Relaxed structures: Fm-3m CeO2(110) on R-3m SrCN2(01-12)

1 cell of CeO2(110) on 1 of SrCN2(01-12), with [1-10] along [2-1-10]; the film is strained by +3.1% and +2.0% in the plane and −2.2% along its normal. The learned potential PET-MAD placed the film on the substrate, for up to three pairs of terminations. DFT then relaxed up to 6 Å on each side of the interface, with the rest of the substrate held and the rest of the film rigid, and the same atoms of each slab alone.

The interface (6 C, 10 Ce, 12 N, 20 O and 6 Sr atoms), relaxed in r2SCAN+rVV10:
54
Lattice="3.9522 0 0 0 5.533 0 0 0 50.4" pbc="T T F"
N 0.002 2.302 7.692
C 0.003 1.136 8.045
Sr 1.979 3.843 8.089
N 0.003 5.491 8.428
N 1.975 3.756 10.652
C 1.975 2.625 11.128
Sr 0.001 5.396 11.089
N 1.976 1.496 11.608
N 0 5.188 13.722
Sr 1.976 1.298 14.23
C 0 4.065 14.23
N 0 2.942 14.738
N 1.976 1.066 16.84
Sr 0 2.71 17.348
C 1.976 5.476 17.348
N 1.976 4.354 17.856
N 3.951 2.496 19.988
Sr 1.975 4.201 20.435
C 3.951 1.38 20.516
N 3.95 0.265 21.033
N 1.973 3.825 23.003
C 1.973 2.637 23.283
N 1.973 1.486 23.712
Sr 3.949 5.37 23.744
O 3.948 3.785 25.847
O 3.949 1.099 25.976
Ce 1.973 2.426 26.041
Ce 3.949 5.196 27.717
O 1.973 1.043 27.796
O 1.972 3.819 27.778
O 3.949 1.045 29.661
Ce 1.972 2.424 29.686
O 3.949 3.8 29.654
O 1.973 1.04 31.528
O 1.972 3.812 31.526
Ce 3.948 5.192 31.527
O 3.948 1.045 33.401
Ce 1.972 2.426 33.401
O 3.949 3.807 33.403
O 1.973 1.04 35.277
O 1.972 3.812 35.276
Ce 3.948 5.192 35.276
O 3.948 1.045 37.15
Ce 1.972 2.426 37.151
O 3.949 3.807 37.152
O 1.971 1.029 39.01
O 1.973 3.812 39.008
Ce 3.949 5.192 38.957
O 3.946 1.036 40.884
O 3.951 3.81 40.882
Ce 1.972 2.419 41.018
Ce 0.003 5.183 42.562
O 1.966 0.926 42.686
O 1.977 3.881 42.689

The strained slab of Fm-3m CeO2(110) alone (10 Ce and 20 O atoms), relaxed in r2SCAN+rVV10:
30
Lattice="3.9522 0 0 0 5.533 0 0 0 30.24" pbc="T T F"
O 3.938 1.113 6.746
O 3.937 3.695 6.743
Ce 1.999 2.414 6.877
Ce 3.948 5.182 8.461
O 1.973 1.042 8.566
O 1.972 3.8 8.562
O 3.948 1.038 10.444
O 3.948 3.791 10.441
Ce 1.971 2.42 10.484
O 1.972 1.036 12.311
O 1.971 3.808 12.31
Ce 3.948 5.188 12.31
O 3.948 1.041 14.184
Ce 1.971 2.422 14.185
O 3.948 3.803 14.186
O 1.972 1.036 16.061
O 1.971 3.808 16.059
Ce 3.948 5.188 16.059
O 3.948 1.041 17.933
Ce 1.971 2.422 17.934
O 3.948 3.803 17.935
Ce 3.948 5.188 19.74
O 1.97 1.025 19.793
O 1.972 3.808 19.792
O 3.946 1.032 21.667
O 3.95 3.805 21.665
Ce 1.971 2.415 21.801
Ce 0.002 5.179 23.345
O 1.965 0.922 23.47
O 1.976 3.877 23.473
